Relaxed surfaces of AgO (C2/c)

Miller indices refer to the conventional cell with roughly a = 13.3 Å, b = 3.7 Å, c = 5.7 Å, beta = 113.6°. A slab's termination, or an adsorbate's site, needn't be the most stable one. Unless it was free, the lattice is the bulk crystal's, which may come from another functional.

A (110) slab (32 Ag and 32 O atoms), relaxed in PBEsol:
64
Lattice="6.8354 0 0 -2.5006 10.2839 0 0 0 27.7607" pbc="T T F"
O 0.748 8.025 7.707
Ag 1.171 10.008 8.034
O 5.504 3.528 8.125
Ag 2.485 7.807 8.753
O -1.144 9.95 8.816
Ag 6.301 0.384 8.946
Ag 3.821 3.035 8.948
Ag -0.895 7.887 8.857
Ag 0.299 2.945 9.014
O 3.239 4.97 9.005
Ag 1.282 5.436 9.144
O -0.607 5.968 9.064
O 4.463 1.186 9.183
O 2.067 2.437 9.811
O 4.186 7.604 9.827
Ag 2.185 0.526 10.502
Ag 4.302 5.705 10.552
O 4.439 3.829 11.325
O -0.201 8.937 11.262
O 3.108 1.326 12.125
O -1.524 6.486 12.121
Ag 5.06 0.761 12.224
Ag 2.726 3.319 12.229
Ag 0.415 5.902 12.211
Ag -1.922 8.469 12.207
O 0.169 0.172 12.307
Ag -0.693 3.337 12.276
O 2.354 5.318 12.331
Ag 1.488 8.473 12.27
O 1.028 2.827 13.19
O 3.219 7.979 13.186
Ag 1.199 0.924 13.872
Ag 3.387 6.08 13.889
O 3.558 4.176 14.57
O -1.133 9.308 14.574
O 2.232 1.686 15.43
Ag 4.171 1.102 15.55
Ag 1.861 3.685 15.532
Ag 5.279 3.667 15.485
Ag -0.474 6.242 15.537
O 4.417 6.832 15.454
Ag 0.598 8.815 15.491
O 6.11 0.518 15.64
O 1.478 5.678 15.635
Ag 4.008 8.818 15.554
O 0.148 3.175 16.436
O 2.287 8.351 16.499
Ag 0.284 1.298 17.209
Ag 2.401 6.477 17.258
O 2.519 4.567 17.949
O -2.1 9.683 17.933
Ag 3.305 1.567 18.617
O 0.123 5.818 18.578
O 5.193 1.036 18.696
Ag 4.287 4.059 18.747
O 1.348 2.034 18.756
Ag 0.766 3.968 18.812
Ag 5.121 6.62 18.815
O 3.23 7.337 18.945
Ag 2.981 9.4 18.903
Ag -0.4 9.481 19.008
O 5.918 3.476 19.635
Ag 0.915 7.28 19.727
O 1.338 9.262 20.054

A (110) slab (16 Ag and 16 O atoms), relaxed in PBEsol with the first 14 atoms held:
32
Lattice="5.5801 0 0 -2.655 6.2987 0 0 0 27.045" pbc="T T F"
O 0.343 2.609 11.256
O 3.133 2.372 12.079
Ag 1.463 1.232 12.21
Ag 0.135 4.382 12.21
Ag 2.925 4.382 12.21
O 5.373 0.092 12.341
O -0.072 6.155 13.165
Ag 4.253 0.753 13.88
O 0.343 1.65 14.596
O 3.133 1.414 15.419
Ag 1.463 0.274 15.55
Ag 0.135 3.423 15.55
Ag 2.925 3.423 15.55
O 2.718 5.432 15.681
O 0.777 3.999 7.578
Ag -1.216 3.59 7.884
Ag 0.255 5.713 8.615
O -0.273 1.428 8.75
Ag 1.431 2.556 8.833
Ag 2.92 5.737 8.997
O 2.914 3.733 9.319
O 2.49 1.055 9.73
Ag 4.225 1.834 10.471
O -0.061 5.199 16.476
Ag 1.595 6.096 17.246
O 0.356 0.749 17.878
Ag 2.937 2.541 18.588
O 3.111 0.54 18.73
Ag 0.099 2.557 18.683
O 2.787 4.494 18.682
Ag -1.184 5.624 18.787
O -0.11 4.24 19.611

A (11-1) slab (16 Ag and 16 O atoms), relaxed in PBEsol with the first 13 atoms held:
32
Lattice="6.5736 0 0 -3.1722 6.0547 0 0 0 25.4506" pbc="T T F"
Ag 2.9 0.07 10.646
Ag 1.314 3.097 10.646
Ag 4.6 3.097 10.646
O -0.323 4.162 11.142
O 2.498 4.171 11.89
Ag 5.268 0.087 12.121
O 4.865 2.057 12.351
O 1.113 2.066 13.099
Ag 1.063 0.104 13.596
Ag -0.523 3.132 13.596
Ag 2.763 3.132 13.596
O -2.16 4.197 14.092
O 0.661 4.206 14.84
O 4.572 1.888 7.208
Ag -0.389 3.002 7.734
Ag 2.95 2.979 7.725
Ag 1.379 6.04 7.812
O 1.287 4.063 8.07
O 4.376 4.159 8.953
Ag 0.454 0.003 9.304
O 0.069 1.936 9.584
O 2.951 2.034 10.129
Ag 3.408 0.1 15.11
O 3.011 2.071 15.301
O -0.701 2.034 15.97
Ag 5.866 0.066 16.412
Ag 0.972 3.1 16.515
Ag 4.256 3.124 16.501
O 2.632 4.198 16.987
O -1.074 4.204 17.547
Ag 1.756 0.068 17.559
O 1.457 1.929 17.98

A (31-1) slab (32 Ag and 32 O atoms), relaxed in PBEsol:
64
Lattice="6.5736 0 0 3.1289 13.5325 0 0 0 24.9576" pbc="T T F"
O 2.279 2.437 7.693
Ag 6.118 0.417 8.326
O 2.941 11.895 8.299
O 5.379 2.504 8.371
Ag 3.629 3.77 8.43
O 3.226 9.218 8.443
Ag 2.414 0.617 8.525
O 2.018 4.884 8.527
Ag 7.111 3.591 8.564
O 6.204 9.563 8.581
Ag 4.554 10.717 8.61
Ag 7.89 10.71 8.572
Ag 3.782 7.31 8.828
O 4.612 5.419 9.114
O 5.887 12.221 9.086
Ag 6.247 8.057 9.893
Ag 4.533 1.578 10.192
O 6.704 3.88 10.606
O 8.153 10.638 10.794
O 3.021 4.146 11.134
Ag 4.694 5.294 11.132
Ag 6.126 12.09 11.138
Ag 1.394 5.349 11.154
O 6.329 6.519 11.19
Ag 2.099 8.73 11.168
O 4.465 10.932 11.189
Ag 2.838 12.13 11.227
O 7.747 13.285 11.187
Ag 0.534 1.99 11.253
O 0.974 0.091 11.8
O 2.583 6.849 11.795
Ag 2.961 2.616 12.442
Ag 4.403 9.418 12.515
O 4.781 5.186 13.162
O 6.39 11.943 13.157
Ag 6.83 10.044 13.704
Ag 7.655 13.437 13.731
O 2.899 1.102 13.769
Ag 5.265 3.304 13.79
O 7.608 5.516 13.767
Ag 2.67 6.74 13.826
Ag 5.97 6.686 13.804
O 4.343 7.889 13.823
O 9.319 12.282 13.77
Ag 4.367 13.477 13.82
O 5.784 1.396 14.163
O 7.233 8.154 14.352
Ag 2.831 10.456 14.765
Ag 1.117 3.977 15.064
O 2.752 6.616 15.844
O 4.606 13.346 15.871
Ag 3.582 4.725 16.13
Ag 2.81 1.318 16.347
Ag 6.048 1.325 16.386
O 1.159 2.472 16.377
O 5.346 7.151 16.43
Ag 6.827 8.444 16.393
Ag 4.95 11.418 16.433
O 4.138 2.817 16.515
Ag 3.735 8.265 16.528
O 8.559 9.531 16.586
Ag 7.819 11.617 16.631
O 4.423 0.14 16.658
O 5.085 9.598 17.264
